Relaxed surfaces of Ti2CrC3 (P63/mmc)

Miller indices refer to the conventional cell with roughly a = 3.0 Å, c = 15.0 Å. A slab's termination, or an adsorbate's site, needn't be the most stable one. Unless it was free, the lattice is the bulk crystal's, which may come from another functional.

A (10-10) slab (48 C, 16 Cr and 32 Ti atoms), relaxed in r2SCAN with the first 48 atoms held:
96
Lattice="5.9799 0 0 0 14.6209 0 0 0 27.6379" pbc="T T F"
Ti 1.495 1.27 11.663
Ti 4.484 1.27 11.663
Ti 1.495 6.041 11.663
Ti 4.484 6.041 11.663
C 1.495 9.858 11.663
C 4.485 9.858 11.663
C 1.495 12.074 11.663
C 4.485 12.074 11.663
C 0 0 12.525
C 2.99 0 12.525
Cr 2.989 3.655 12.524
Cr 5.979 3.655 12.524
C 0 7.31 12.525
C 2.99 7.31 12.525
Cr 2.989 10.966 12.527
Cr 5.979 10.966 12.527
C 1.495 2.547 13.387
C 4.485 2.547 13.387
C 1.495 4.763 13.387
C 4.485 4.763 13.387
Ti 1.495 8.58 13.387
Ti 4.484 8.58 13.387
Ti 1.495 13.351 13.387
Ti 4.484 13.351 13.387
Ti 0 1.27 14.251
Ti 2.99 1.27 14.251
Ti 0 6.041 14.251
Ti 2.99 6.041 14.251
C 0 9.858 14.251
C 2.99 9.858 14.251
C 0 12.074 14.251
C 2.99 12.074 14.251
C 1.495 0 15.112
C 4.485 0 15.112
Cr 1.496 3.655 15.111
Cr 4.486 3.655 15.111
C 1.495 7.31 15.112
C 4.485 7.31 15.112
Cr 1.496 10.966 15.114
Cr 4.486 10.966 15.114
C 0 2.547 15.974
C 2.99 2.547 15.974
C 0 4.763 15.974
C 2.99 4.763 15.974
Ti 0 8.58 15.974
Ti 2.99 8.58 15.974
Ti 0 13.351 15.974
Ti 2.99 13.351 15.974
Cr 0.029 3.655 7.749
Cr 3.019 3.655 7.749
C 1.496 2.399 8.212
C 4.486 2.399 8.212
C 1.496 4.912 8.212
C 4.486 4.912 8.212
Ti 2.986 1.237 9.135
Ti 5.976 1.237 9.135
Ti 2.986 6.073 9.135
Ti 5.976 6.073 9.135
Cr 1.505 3.655 9.949
Cr 4.495 3.655 9.949
C 1.496 7.379 9.894
C 4.486 7.379 9.894
C 1.496 14.552 9.894
C 4.486 14.552 9.894
C 0.001 2.509 10.796
C 2.991 2.509 10.796
C 0.001 4.801 10.796
C 2.991 4.801 10.796
Ti 0.001 8.532 10.845
Ti 2.991 8.532 10.845
Ti 0.001 13.399 10.845
Ti 2.991 13.399 10.845
Ti 1.494 1.222 16.793
Ti 4.484 1.222 16.793
Ti 1.494 6.088 16.793
Ti 4.484 6.088 16.793
C 1.494 9.819 16.842
C 4.484 9.819 16.842
C 1.494 12.112 16.842
C 4.484 12.112 16.842
C 2.989 0.069 17.744
C 5.979 0.069 17.744
C 2.989 7.242 17.744
C 5.979 7.242 17.744
Cr 2.98 10.966 17.689
Cr 5.969 10.966 17.689
Ti 1.498 8.548 18.503
Ti 4.488 8.548 18.503
Ti 1.498 13.384 18.503
Ti 4.488 13.384 18.503
C 2.989 9.709 19.426
C 5.979 9.709 19.426
C 2.989 12.222 19.426
C 5.979 12.222 19.426
Cr 1.466 10.966 19.889
Cr 4.456 10.966 19.889

A (10-12) slab (72 C, 24 Cr and 48 Ti atoms), relaxed in r2SCAN:
144
Lattice="5.9799 0 0 0 15.5094 0 0 0 31.8468" pbc="T T F"
C 1.492 5.457 7.586
C 4.482 5.457 7.586
Ti 2.987 6.606 8.596
Ti 5.977 6.606 8.596
Cr 1.493 4.233 8.789
Cr 4.482 4.233 8.789
C 2.988 2.825 8.961
C 5.978 2.825 8.961
Ti 1.494 1.464 9.468
Ti 4.484 1.464 9.468
C 1.494 7.664 9.687
C 4.484 7.664 9.687
C 2.987 15.433 9.77
C 5.977 15.433 9.77
C -0.001 5.004 9.889
C 2.989 5.004 9.889
Ti 1.491 14.061 10.261
Ti 4.481 14.061 10.261
C 0 12.432 10.636
C 2.99 12.432 10.636
Ti 0.001 8.535 10.938
Ti 2.991 8.535 10.938
Cr 2.988 3.397 11.125
Cr 5.978 3.397 11.125
Ti 1.495 5.924 11.065
Ti 4.485 5.924 11.065
Cr 1.491 11.344 11.225
Cr 4.481 11.344 11.225
C 1.494 2.066 11.486
C 4.484 2.066 11.486
Ti 2.988 0.614 11.883
Ti 5.978 0.614 11.883
C 1.495 9.547 12.133
C 4.485 9.547 12.133
C 0 6.907 12.228
C 2.99 6.907 12.228
C 1.495 4.195 12.286
C 4.485 4.195 12.286
C 1.493 14.659 12.258
C 4.483 14.659 12.258
Ti 2.988 13.224 12.712
Ti 5.978 13.224 12.712
C 1.494 11.724 13.071
C 4.484 11.724 13.071
Cr 0.003 10.33 13.423
Cr 2.993 10.33 13.423
Cr 1.496 2.571 13.498
Cr 4.486 2.571 13.498
Ti -0.001 5.121 13.499
Ti 2.989 5.121 13.499
Ti 1.494 7.823 13.452
Ti 4.484 7.823 13.452
C 2.989 1.257 13.937
C 5.979 1.257 13.937
Ti 1.493 15.286 14.338
Ti 4.483 15.286 14.338
C 0 3.329 14.686
C 2.99 3.329 14.686
C 1.495 6.039 14.703
C 4.485 6.039 14.703
C 0 8.735 14.697
C 2.99 8.735 14.697
C 2.989 13.792 14.712
C 5.979 13.792 14.712
Ti 1.494 12.296 15.096
Ti 4.484 12.296 15.096
C 0.001 10.792 15.443
C 2.991 10.792 15.443
Cr 2.988 1.715 15.949
Cr 5.978 1.715 15.949
Ti 1.495 4.247 15.931
Ti 4.485 4.247 15.931
Ti 0 6.947 15.916
Ti 2.99 6.947 15.916
Cr 1.497 9.479 15.898
Cr 4.487 9.479 15.898
C 1.494 0.402 16.404
C 4.484 0.402 16.404
Ti 0.001 14.407 16.751
Ti 2.991 14.407 16.751
C 0 5.155 17.143
C 2.99 5.155 17.143
C 1.496 12.911 17.135
C 4.486 12.911 17.135
C 1.495 2.459 17.15
C 4.485 2.459 17.15
C 1.495 7.865 17.161
C 4.485 7.865 17.161
Ti 0.002 11.417 17.509
Ti 2.992 11.417 17.509
C 1.496 9.937 17.91
C 4.486 9.937 17.91
Ti 1.495 6.073 18.348
Ti 4.485 6.073 18.348
Cr 2.988 8.623 18.349
Cr 5.978 8.623 18.349
Cr 1.492 0.864 18.424
Cr 4.482 0.864 18.424
Ti 0.001 3.37 18.395
Ti 2.991 3.37 18.395
C 0.001 14.979 18.776
C 2.991 14.979 18.776
Ti 1.497 13.479 19.135
Ti 4.487 13.479 19.135
C 1.495 4.287 19.619
C 4.485 4.287 19.619
C 0 6.999 19.561
C 2.99 6.999 19.561
C 0.002 12.045 19.589
C 2.992 12.045 19.589
C 0 1.646 19.714
C 2.99 1.647 19.714
Ti 1.497 10.58 19.963
Ti 4.487 10.58 19.963
C 0.001 9.128 20.361
C 2.991 9.128 20.361
Cr 0.004 15.359 20.622
Cr 2.994 15.359 20.622
Cr 1.497 7.797 20.722
Cr 4.487 7.797 20.722
Ti 0 5.27 20.782
Ti 2.99 5.27 20.782
Ti 1.494 2.659 20.909
Ti 4.484 2.659 20.909
C 1.495 14.271 21.211
C 4.485 14.271 21.211
Ti 0.004 12.642 21.586
Ti 2.994 12.642 21.586
C 1.496 6.19 21.958
C 4.485 6.19 21.958
C 1.498 11.271 22.077
C 4.487 11.271 22.077
C 0.001 3.53 22.16
C 2.99 3.53 22.16
Ti 0.001 9.73 22.379
Ti 2.991 9.73 22.379
C 1.497 8.369 22.885
C 4.487 8.369 22.885
Cr 0.002 6.96 23.058
Cr 2.992 6.96 23.058
Ti 1.498 4.588 23.251
Ti 4.488 4.588 23.251
C 0.003 5.737 24.261
C 2.992 5.737 24.261

A (10-14) slab (72 C, 24 Cr and 48 Ti atoms), relaxed in r2SCAN:
144
Lattice="5.9799 0 0 0 17.9126 0 0 0 27.9456" pbc="T T F"
C 0 13.339 7.76
C 2.99 13.339 7.76
Ti 0.003 11.121 8.218
Ti 2.993 11.121 8.218
C 0.003 14.659 8.324
C 2.993 14.659 8.324
C 0.005 2.941 8.562
C 2.995 2.941 8.562
Ti 1.496 16.382 8.633
Ti 4.486 16.382 8.633
C 0.001 17.829 8.555
C 2.991 17.829 8.555
Ti 1.499 1.481 8.69
Ti 4.489 1.481 8.69
C 0.001 9.08 8.724
C 2.991 9.08 8.724
Cr 1.492 4.279 8.829
Cr 4.482 4.279 8.829
Cr 1.497 13.372 8.94
Cr 4.487 13.372 8.94
Ti 0.002 7.139 9.43
Ti 2.992 7.139 9.43
C 1.499 11.49 9.501
C 4.489 11.49 9.501
C 0.008 4.988 9.997
C 2.998 4.988 9.997
Ti 1.497 9.528 10.154
Ti 4.487 9.528 10.154
Cr 2.981 3.002 10.746
Cr 5.971 3.002 10.746
C 1.494 16.397 10.71
C 4.484 16.397 10.71
Ti 2.989 0.03 10.768
Ti 5.979 0.03 10.768
C 1.49 1.568 10.778
C 4.48 1.568 10.778
C 1.497 7.501 10.775
C 4.487 7.501 10.775
Ti 0.001 14.869 10.816
Ti 2.991 14.869 10.816
Cr 0 11.922 10.924
Cr 2.99 11.922 10.924
C 1.494 13.347 10.87
C 4.484 13.347 10.87
Ti 1.498 5.454 11.454
Ti 4.488 5.454 11.454
C 0.002 10.045 11.64
C 2.992 10.045 11.64
C 1.493 3.416 12.104
C 4.483 3.416 12.104
Ti 0.004 8.018 12.31
Ti 2.994 8.018 12.31
Cr 1.497 1.499 12.84
Cr 4.487 1.499 12.84
C 0 0.095 12.903
C 2.99 0.095 12.903
C 0.001 5.985 12.924
C 2.991 5.985 12.924
C 0.001 11.844 12.931
C 2.991 11.844 12.931
Ti 1.495 13.385 12.939
Ti 4.485 13.385 12.939
C 0 14.929 12.886
C 2.99 14.929 12.886
Ti 1.494 16.466 12.896
Ti 4.484 16.466 12.896
Cr 1.498 10.444 12.992
Cr 4.488 10.444 12.992
Ti 2.989 3.95 13.56
Ti 5.979 3.95 13.56
C 1.495 8.542 13.745
C 4.485 8.542 13.745
C 0 1.897 14.2
C 2.99 1.897 14.2
Ti 1.496 6.489 14.385
Ti 4.486 6.489 14.385
C 1.494 4.454 15.022
C 4.483 4.454 15.022
C 1.495 10.345 15.043
C 4.485 10.345 15.043
Ti 0.001 11.886 15.049
Ti 2.991 11.886 15.049
Ti 0 14.967 15.007
Ti 2.99 14.967 15.007
C 1.494 16.508 15.015
C 4.484 16.508 15.015
Cr 2.987 17.908 14.954
Cr 5.977 17.908 14.954
Cr 2.988 8.94 15.106
Cr 5.978 8.94 15.106
C 1.495 13.423 15.06
C 4.485 13.423 15.06
Ti 1.491 2.421 15.636
Ti 4.481 2.421 15.636
C 0.002 7.023 15.841
C 2.992 7.023 15.841
C 1.493 0.395 16.305
C 4.482 0.395 16.305
Ti 2.987 4.985 16.492
Ti 5.977 4.985 16.492
Cr 1.495 16.43 17.022
Cr 4.485 16.43 17.022
Ti 1.494 13.483 17.13
Ti 4.484 13.483 17.13
C 0.001 15.005 17.076
C 2.991 15.005 17.076
C 2.988 2.939 17.171
C 5.978 2.939 17.171
Cr 1.504 7.438 17.2
Cr 4.494 7.438 17.2
C 0.004 8.871 17.168
C 2.994 8.871 17.168
Ti 1.496 10.41 17.178
Ti 4.486 10.41 17.178
C 0.001 11.955 17.236
C 2.991 11.955 17.236
Ti 2.988 0.912 17.792
Ti 5.978 0.912 17.792
C 1.487 5.452 17.949
C 4.477 5.452 17.949
C 2.986 16.862 18.445
C 5.976 16.862 18.445
Ti 1.493 3.301 18.515
Ti 4.483 3.301 18.515
Cr 2.988 14.98 19.005
Cr 5.978 14.98 19.005
Cr 0.003 6.161 19.116
Cr 2.993 6.161 19.116
C 1.494 1.359 19.222
C 4.484 1.359 19.222
Ti 2.986 8.958 19.256
Ti 5.976 8.958 19.256
Ti 2.989 11.97 19.312
Ti 5.979 11.97 19.312
C 1.49 7.499 19.383
C 4.48 7.499 19.383
C 1.494 10.523 19.39
C 4.484 10.523 19.39
C 1.492 13.693 19.621
C 4.482 13.693 19.621
Ti 1.491 17.231 19.728
Ti 4.481 17.231 19.728
C 1.495 15.013 20.185
C 4.485 15.013 20.186

A (21-30) slab (72 C, 24 Cr and 48 Ti atoms), relaxed in r2SCAN:
144
Lattice="7.9077 0 0 0 14.6209 0 0 0 27.4162" pbc="T T F"
Cr 7.818 10.966 7.578
C 1.762 10.242 7.708
C 1.762 11.69 7.708
Ti 3.457 8.514 8.105
Ti 3.457 13.418 8.105
C 5.029 0.114 8.306
C 5.029 7.197 8.306
C 6.828 9.738 8.59
Cr 5.237 10.966 8.587
C 6.828 12.194 8.59
Ti 6.616 1.39 8.746
Ti 6.616 5.921 8.746
C 0.401 2.926 8.934
C 0.401 4.385 8.934
Ti 0.663 8.721 9.003
Ti 0.663 13.21 9.003
C 2.286 7.362 9.186
C 2.286 14.57 9.186
Cr 2.181 3.655 9.497
Cr 2.431 10.966 9.466
C 4.02 9.75 9.633
C 4.02 12.181 9.633
Ti 3.951 1.197 9.684
Ti 3.951 6.113 9.684
Ti 5.719 8.515 9.872
Ti 5.719 13.416 9.872
C 5.572 2.513 9.967
C 5.572 4.798 9.967
C 7.377 0.053 10.126
C 7.377 7.258 10.126
Cr 7.378 10.966 10.328
Cr 7.173 3.655 10.437
Ti 1.121 1.265 10.519
Ti 1.121 6.045 10.519
C 1.166 9.84 10.633
C 1.166 12.091 10.633
C 2.803 2.476 10.923
C 2.803 4.834 10.923
Ti 2.859 8.572 10.966
Ti 2.859 13.359 10.966
Cr 4.456 3.655 11.234
Cr 4.574 10.966 11.25
C 4.52 0.024 11.269
C 4.52 7.286 11.269
Ti 6.207 1.281 11.63
Ti 6.207 6.029 11.63
C 6.246 9.827 11.571
C 6.246 12.104 11.571
C 7.895 2.519 11.934
C 7.895 4.791 11.934
Ti 0.021 8.568 11.908
Ti 0.021 13.364 11.908
C 1.688 0.022 12.21
Cr 1.674 3.655 12.249
C 1.688 7.288 12.21
Cr 1.74 10.966 12.249
Ti 3.376 1.268 12.578
Ti 3.376 6.042 12.578
C 3.424 9.841 12.554
C 3.424 12.09 12.554
C 5.074 2.565 12.905
C 5.074 4.746 12.905
Ti 5.11 8.569 12.869
Ti 5.11 13.362 12.869
C 6.79 -0.001 13.203
C 6.79 7.311 13.203
Cr 6.807 10.966 13.198
Cr 6.788 3.655 13.254
Ti 0.564 1.254 13.532
Ti 0.564 6.056 13.532
C 0.585 9.852 13.537
C 0.585 12.08 13.537
C 2.249 2.541 13.879
C 2.249 4.769 13.879
Ti 2.271 8.564 13.883
Ti 2.271 13.367 13.883
C 3.952 0.001 14.213
Cr 3.935 3.655 14.218
C 3.952 7.31 14.213
Cr 3.954 10.966 14.161
Ti 5.633 1.259 14.547
Ti 5.633 6.052 14.547
C 5.669 9.875 14.511
C 5.669 12.056 14.511
Ti 7.367 8.579 14.837
Ti 7.367 13.353 14.837
C 7.319 2.531 14.862
C 7.319 4.78 14.862
Cr 1.095 3.655 15.167
C 1.147 7.333 15.206
Cr 1.161 10.966 15.167
C 1.147 14.598 15.206
Ti 2.814 1.257 15.507
Ti 2.814 6.053 15.507
C 2.847 9.829 15.482
C 2.847 12.102 15.482
C 4.496 2.517 15.845
C 4.496 4.793 15.845
Ti 4.536 8.592 15.786
Ti 4.536 13.34 15.786
C 6.222 7.334 16.146
C 6.222 14.597 16.146
Cr 6.169 3.655 16.166
Cr 6.287 10.966 16.182
Ti 7.884 1.262 16.45
Ti 7.884 6.049 16.45
C 0.031 9.787 16.493
C 0.031 12.144 16.493
C 1.668 2.53 16.783
C 1.668 4.781 16.783
Ti 1.714 8.575 16.896
Ti 1.714 13.356 16.896
Cr 3.569 10.966 16.979
Cr 3.364 3.655 17.088
C 3.366 7.363 17.289
C 3.366 14.568 17.289
C 5.17 9.823 17.449
C 5.17 12.108 17.449
Ti 5.024 1.205 17.544
Ti 5.024 6.105 17.544
Ti 6.791 8.508 17.732
Ti 6.791 13.424 17.732
C 6.722 2.44 17.783
C 6.722 4.871 17.783
Cr 0.404 3.655 17.949
Cr 0.654 10.966 17.919
C 0.549 0.051 18.23
C 0.549 7.259 18.23
Ti 2.171 1.411 18.412
Ti 2.171 5.9 18.412
C 2.434 10.236 18.482
C 2.434 11.695 18.482
Ti 4.127 8.7 18.669
Ti 4.127 13.231 18.669
C 3.915 2.427 18.825
Cr 5.505 3.655 18.829
C 3.915 4.883 18.825
C 5.713 7.424 19.11
C 5.713 14.507 19.11
Ti 7.285 1.203 19.31
Ti 7.285 6.107 19.31
C 1.073 2.931 19.707
C 1.073 4.379 19.707
Cr 2.924 3.655 19.837
